Relaxed structures from a DFT study of SiH3(NEt2) adsorbed on Si(100)-(2×1), with one OH and one H on each dimer, and every OH on the same side of the row

They can include metastable forms and reference structures, such as a clean host or a free molecule. Learned potentials proposed many of the starting structures, and made any amorphous part.

A slab (C4H37NO4Si57), relaxed in r2SCAN+rVV10 with the first 32 atoms held:
103
Lattice="10.8715 0 0 0 10.8715 0 0 0 32" pbc="T T F"
H 0.806 0.806 5.006
H 6.239 0.804 5
H 1.912 1.912 5.006
H 7.35 1.914 5
H 3.524 3.524 5.006
H 8.957 3.522 5
H 4.63 4.63 5.006
H 10.068 4.632 5
H 0.804 6.239 5
H 6.242 6.242 5.006
H 7.348 7.348 5.006
H 1.914 7.35 5
H 3.522 8.957 5
H 8.959 8.959 5.006
H 4.632 10.068 5
H 10.066 10.066 5.006
Si 0 0 5.928
Si 5.436 0 5.928
Si 2.718 2.718 5.928
Si 8.154 2.718 5.928
Si 0 5.436 5.928
Si 5.436 5.436 5.928
Si 2.718 8.154 5.928
Si 8.154 8.154 5.928
Si 4.077 1.359 7.287
Si 9.513 1.359 7.287
Si 1.359 4.077 7.287
Si 6.795 4.077 7.287
Si 4.077 6.795 7.287
Si 9.513 6.795 7.287
Si 1.359 9.513 7.287
Si 6.795 9.513 7.287
Si 8.132 0.025 8.643
Si 5.462 2.704 8.643
Si 10.847 2.739 8.644
Si 8.167 5.41 8.644
Si 2.698 5.46 8.645
Si 0.03 8.137 8.643
Si 5.41 8.176 8.645
Si 2.735 10.843 8.643
Si 1.349 1.347 9.92
Si 4.087 4.09 9.926
Si 6.777 6.783 9.925
Si 9.525 9.524 9.918
Si 6.799 1.367 10.078
Si 9.504 4.073 10.077
Si 1.371 6.805 10.081
Si 4.068 9.506 10.083
Si 2.745 2.688 11.206
Si 8.182 8.126 11.199
Si 10.867 0.005 11.272
Si 5.42 5.447 11.287
Si 0.008 5.433 11.449
Si 5.434 0.002 11.457
Si 8.153 2.717 11.494
Si 2.728 8.148 11.51
Si 1.448 3.989 12.641
Si 6.88 9.425 12.639
Si 4.015 1.423 12.726
Si 6.719 4.141 12.746
Si 9.456 6.851 12.706
Si 1.292 9.583 12.747
Si 9.575 1.3 12.777
Si 4.136 6.73 12.817
Si 2.211 0.52 13.941
Si 0.525 2.259 13.942
Si 7.671 5.936 13.932
Si 5.994 7.68 13.941
Si 10.358 8.647 13.929
Si 8.621 10.332 13.922
Si 4.918 3.219 13.954
Si 3.156 4.897 13.975
H 5.289 2.814 15.344
H 8.058 5.591 15.334
H 2.909 8.287 15.269
H 10.681 8.264 15.337
H 2.582 0.18 15.351
O 7.977 10.599 15.446
O 0.146 2.786 15.474
O 2.459 5.133 15.452
O 5.692 8.221 15.492
H 6.225 8.986 15.744
H 0.693 3.529 15.762
H 8.511 0.247 16.055
H 2.855 5.746 16.135
H 5.349 5.614 16.239
Si 2.862 8.387 16.749
H 1.485 8.775 17.145
H 3.813 9.417 17.232
C 5.257 5.425 17.311
H 4.707 4.493 17.442
N 3.189 6.829 17.497
H 6.266 5.293 17.706
H 2.195 4.251 17.818
H 5.163 7.495 17.821
H 1.174 6.544 17.956
C 4.566 6.597 17.99
C 2.142 6.337 18.418
C 2.236 4.851 18.729
H 4.527 6.444 19.075
H 3.155 4.603 19.261
H 1.399 4.563 19.368
H 2.173 6.904 19.361

A slab (C4H37NO4Si57), relaxed in r2SCAN+rVV10 with the first 32 atoms held:
103
Lattice="10.8715 0 0 0 10.8715 0 0 0 32" pbc="T T F"
H 0.806 0.806 5.006
H 6.239 0.804 5
H 1.912 1.912 5.006
H 7.35 1.914 5
H 3.524 3.524 5.006
H 8.957 3.522 5
H 4.63 4.63 5.006
H 10.068 4.632 5
H 0.804 6.239 5
H 6.242 6.242 5.006
H 7.348 7.348 5.006
H 1.914 7.35 5
H 3.522 8.957 5
H 8.959 8.959 5.006
H 4.632 10.068 5
H 10.066 10.066 5.006
Si 0 0 5.928
Si 5.436 0 5.928
Si 2.718 2.718 5.928
Si 8.154 2.718 5.928
Si 0 5.436 5.928
Si 5.436 5.436 5.928
Si 2.718 8.154 5.928
Si 8.154 8.154 5.928
Si 4.077 1.359 7.287
Si 9.513 1.359 7.287
Si 1.359 4.077 7.287
Si 6.795 4.077 7.287
Si 4.077 6.795 7.287
Si 9.513 6.795 7.287
Si 1.359 9.513 7.287
Si 6.795 9.513 7.287
Si 8.129 0.022 8.644
Si 5.448 2.693 8.645
Si 10.851 2.743 8.645
Si 8.184 5.419 8.643
Si 2.693 5.456 8.645
Si 0.017 8.123 8.641
Si 5.415 8.179 8.643
Si 2.744 10.86 8.644
Si 1.371 1.375 9.926
Si 4.058 4.064 9.929
Si 6.808 6.806 9.918
Si 9.503 9.499 9.915
Si 6.786 1.357 10.077
Si 9.523 4.086 10.082
Si 1.35 6.785 10.082
Si 4.083 9.523 10.077
Si 5.468 5.406 11.2
Si 0.029 10.838 11.197
Si 2.699 2.732 11.296
Si 8.148 8.16 11.271
Si 2.718 8.155 11.45
Si 5.436 0.003 11.496
Si 8.159 2.715 11.453
Si 0.009 5.427 11.51
Si 9.602 1.262 12.63
Si 4.162 6.706 12.631
Si 6.736 4.133 12.717
Si 9.446 6.865 12.742
Si 1.301 9.574 12.717
Si 4.003 1.429 12.751
Si 1.41 4.011 12.832
Si 6.86 9.458 12.779
Si 2.205 0.494 13.949
Si 4.943 3.228 13.944
Si 3.267 4.978 13.948
Si 7.638 5.939 13.929
Si 5.898 7.62 13.916
Si 10.374 8.668 13.936
Si 8.687 10.409 13.945
Si 0.434 2.158 13.974
H 2.569 0.088 15.341
H 5.331 2.88 15.345
H 7.957 5.579 15.346
H 10.76 8.311 15.336
O 10.587 2.341 15.445
O 5.25 7.884 15.44
O 8.317 0.067 15.475
O 2.959 5.561 15.481
H 3.529 6.303 15.725
H 8.884 0.796 15.766
H 5.772 8.418 16.046
H 0.097 2.9 16.189
H 0.635 5.449 16.224
H 2.549 2.88 16.264
H 9.823 5.008 16.49
C 10.778 5.177 16.995
C 2.517 2.723 17.345
H 2.054 1.752 17.532
H 10.35 7.231 17.496
N 0.332 3.886 17.575
H 3.547 2.689 17.705
H 2.208 4.8 17.767
H 8.741 3.118 17.971
C 1.747 3.845 18.018
C 10.64 6.308 18.002
H 0.71 6.495 18.522
Si 10.074 3.062 18.616
H 10.534 1.661 18.761
H 9.879 6.083 18.753
H 1.81 3.74 19.109
H 9.989 3.656 19.98

A slab (C4H37NO4Si57), relaxed in r2SCAN+rVV10 with the first 32 atoms held:
103
Lattice="10.8715 0 0 0 10.8715 0 0 0 32" pbc="T T F"
H 0.806 0.806 5.006
H 6.239 0.804 5
H 1.912 1.912 5.006
H 7.35 1.914 5
H 3.524 3.524 5.006
H 8.957 3.522 5
H 4.63 4.63 5.006
H 10.068 4.632 5
H 0.804 6.239 5
H 6.242 6.242 5.006
H 7.348 7.348 5.006
H 1.914 7.35 5
H 3.522 8.957 5
H 8.959 8.959 5.006
H 4.632 10.068 5
H 10.066 10.066 5.006
Si 0 0 5.928
Si 5.436 0 5.928
Si 2.718 2.718 5.928
Si 8.154 2.718 5.928
Si 0 5.436 5.928
Si 5.436 5.436 5.928
Si 2.718 8.154 5.928
Si 8.154 8.154 5.928
Si 4.077 1.359 7.287
Si 9.513 1.359 7.287
Si 1.359 4.077 7.287
Si 6.795 4.077 7.287
Si 4.077 6.795 7.287
Si 9.513 6.795 7.287
Si 1.359 9.513 7.287
Si 6.795 9.513 7.287
Si 8.133 0.024 8.643
Si 5.461 2.702 8.644
Si 10.849 2.738 8.643
Si 8.17 5.41 8.644
Si 2.698 5.46 8.645
Si 0.029 8.136 8.643
Si 5.411 8.175 8.643
Si 2.736 10.844 8.644
Si 1.351 1.35 9.921
Si 4.085 4.087 9.926
Si 6.781 6.785 9.922
Si 9.523 9.521 9.92
Si 6.799 1.364 10.078
Si 9.509 4.071 10.076
Si 1.369 6.803 10.081
Si 4.072 9.505 10.081
Si 2.741 2.692 11.215
Si 8.177 8.128 11.207
Si 0 0.001 11.267
Si 5.426 5.443 11.278
Si 8.159 2.713 11.49
Si 0.007 5.432 11.454
Si 2.728 8.147 11.503
Si 5.439 10.868 11.459
Si 4.018 1.417 12.722
Si 1.438 3.986 12.664
Si 6.731 4.143 12.737
Si 9.454 6.851 12.708
Si 6.878 9.422 12.658
Si 1.298 9.581 12.743
Si 9.575 1.289 12.77
Si 4.138 6.726 12.802
Si 2.216 0.516 13.939
Si 0.517 2.239 13.947
Si 4.939 3.208 13.939
Si 3.188 4.878 13.95
Si 7.668 5.937 13.938
Si 5.98 7.67 13.948
Si 10.368 8.643 13.924
Si 8.629 10.326 13.933
H 2.589 0.184 15.349
H 5.292 2.835 15.343
H 8.049 5.583 15.34
H 2.801 8.257 15.268
H 10.715 8.257 15.32
O 0.103 2.723 15.484
O 2.556 5.105 15.478
O 5.623 8.187 15.493
O 8.004 10.605 15.459
H 0.676 3.409 15.846
H 6.177 8.914 15.805
H 8.589 0.171 16.087
H 3.079 5.637 16.094
H 0.266 10.695 16.544
Si 2.973 8.315 16.75
H 0.836 6.584 16.888
H 3.63 7.024 17.133
H 3.802 9.474 17.146
H 9.925 9.706 17.378
C 10.786 10.362 17.525
H 10.461 7.551 17.628
N 1.498 8.428 17.613
C 0.64 7.254 17.732
H 10.457 0.37 18.086
C 1.031 9.636 18.273
H 1.879 10.315 18.395
C 0.839 6.497 19.041
H 0.167 5.638 19.097
H 1.866 6.137 19.122
H 0.685 9.391 19.286
H 0.637 7.137 19.902

A slab (C4H37NO4Si57), relaxed in r2SCAN+rVV10 with the first 32 atoms held:
103
Lattice="10.8715 0 0 0 10.8715 0 0 0 32" pbc="T T F"
H 0.806 0.806 5.006
H 6.239 0.804 5
H 1.912 1.912 5.006
H 7.35 1.914 5
H 3.524 3.524 5.006
H 8.957 3.522 5
H 4.63 4.63 5.006
H 10.068 4.632 5
H 0.804 6.239 5
H 6.242 6.242 5.006
H 7.348 7.348 5.006
H 1.914 7.35 5
H 3.522 8.957 5
H 8.959 8.959 5.006
H 4.632 10.068 5
H 10.066 10.066 5.006
Si 0 0 5.928
Si 5.436 0 5.928
Si 2.718 2.718 5.928
Si 8.154 2.718 5.928
Si 0 5.436 5.928
Si 5.436 5.436 5.928
Si 2.718 8.154 5.928
Si 8.154 8.154 5.928
Si 4.077 1.359 7.287
Si 9.513 1.359 7.287
Si 1.359 4.077 7.287
Si 6.795 4.077 7.287
Si 4.077 6.795 7.287
Si 9.513 6.795 7.287
Si 1.359 9.513 7.287
Si 6.795 9.513 7.287
Si 8.133 0.026 8.643
Si 5.463 2.705 8.644
Si 10.846 2.739 8.643
Si 8.166 5.411 8.645
Si 2.699 5.46 8.645
Si 0.03 8.137 8.644
Si 5.411 8.174 8.645
Si 2.735 10.841 8.642
Si 1.349 1.347 9.916
Si 4.089 4.091 9.927
Si 6.776 6.782 9.929
Si 9.524 9.524 9.919
Si 6.801 1.368 10.078
Si 9.505 4.074 10.077
Si 1.371 6.803 10.081
Si 4.069 9.502 10.082
Si 2.745 2.687 11.199
Si 8.181 8.127 11.202
Si 10.868 0.005 11.271
Si 5.42 5.447 11.296
Si 0.006 5.434 11.45
Si 8.155 2.72 11.496
Si 2.729 8.143 11.512
Si 5.436 10.869 11.451
Si 1.444 3.982 12.636
Si 6.875 9.421 12.642
Si 4.017 1.417 12.711
Si 9.456 6.854 12.709
Si 1.294 9.582 12.744
Si 9.576 1.3 12.778
Si 6.726 4.146 12.754
Si 4.13 6.722 12.832
Si 2.221 0.515 13.937
Si 0.531 2.251 13.943
Si 4.925 3.204 13.943
Si 7.672 5.948 13.943
Si 10.357 8.654 13.929
Si 8.618 10.334 13.918
Si 3.158 4.867 13.974
Si 5.981 7.686 13.957
H 2.606 0.169 15.34
H 5.277 2.791 15.336
H 8.087 5.601 15.337
H 10.677 8.288 15.341
O 7.978 10.605 15.444
O 0.165 2.782 15.476
O 2.465 5.048 15.465
O 5.656 8.262 15.491
H 6.224 9.002 15.744
H 0.731 3.514 15.759
H 2.604 7.86 15.815
H 8.509 0.262 16.047
H 5.563 5.51 15.993
H 2.956 5.498 16.206
C 2.326 8.013 16.86
H 1.398 7.47 17.043
H 2.128 9.077 17.001
Si 5.282 5.524 17.45
H 4.365 8.056 17.505
N 3.661 6.093 17.729
C 3.44 7.552 17.786
H 5.343 4.129 17.955
H 6.309 6.359 18.125
H 2.769 4.281 18.261
H 1.755 5.691 18.477
C 2.775 5.317 18.612
H 3.218 7.844 18.819
C 3.161 5.358 20.084
H 4.15 4.921 20.238
H 3.178 6.379 20.468
H 2.446 4.79 20.682
